Relaxed crystal structures

Zr6In2N (Fm-3m), relaxed in r2SCAN:
{"group": "Fm-3m", "cell": {"a": 9.006}, "sites": [["Zr", "24e", 0.2525, 0, 0], ["In", "8c", 0.25, 0.25, 0.25], ["N", "4a", 0, 0, 0]]}

Zr3InN (Pm-3m), relaxed in r2SCAN:
{"group": "Pm-3m", "cell": {"a": 4.508}, "sites": [["Zr", "3c", 0, 0.5, 0.5], ["In", "1a", 0, 0, 0], ["N", "1b", 0.5, 0.5, 0.5]]}
